Relaxed crystal structures

KSbF6 (R-3), relaxed in r2SCAN+rVV10:
{"group": "R-3", "cell": {"a": 7.34, "c": 7.305}, "sites": [["K", "3b", 0, 0, 0.5], ["Sb", "3a", 0, 0, 0], ["F", "18f", 0.171, 0.2306, 0.1545]]}

KAsF6 (P312), relaxed in r2SCAN+rVV10:
{"group": "P312", "cell": {"a": 5.283, "c": 5.435}, "sites": [["K", "1a", 0, 0, 0], ["As", "1d", "1/3", "2/3", 0.5], ["F", "6l", 0.5996, 0.6629, 0.3146]]}

KAsF6 (F-43m), relaxed in r2SCAN:
{"group": "F-43m", "cell": {"a": 8.162}, "sites": [["K", "4c", 0.25, 0.25, 0.25], ["As", "4a", 0, 0, 0], ["F", "24f", 0.2133, 0, 0]]}

KAsF6 (P3m1), relaxed in r2SCAN+rVV10:
{"group": "P3m1", "cell": {"a": 5.46, "c": 4.739}, "sites": [["K", "1a", 0, 0, 0], ["As", "1b", "1/3", "2/3", 0.3569], ["F", "3d", 0.1818, 0.8182, 0.5627], ["F", "3d", 0.4831, 0.5169, 0.142]]}

KAsF6 (R-3m), relaxed in r2SCAN+rVV10:
{"group": "R-3m", "cell": {"a": 7.281, "c": 7.044}, "sites": [["K", "3a", 0, 0, 0], ["As", "3b", 0, 0, 0.5], ["F", "18h", 0.1117, 0.8883, 0.6446]]}
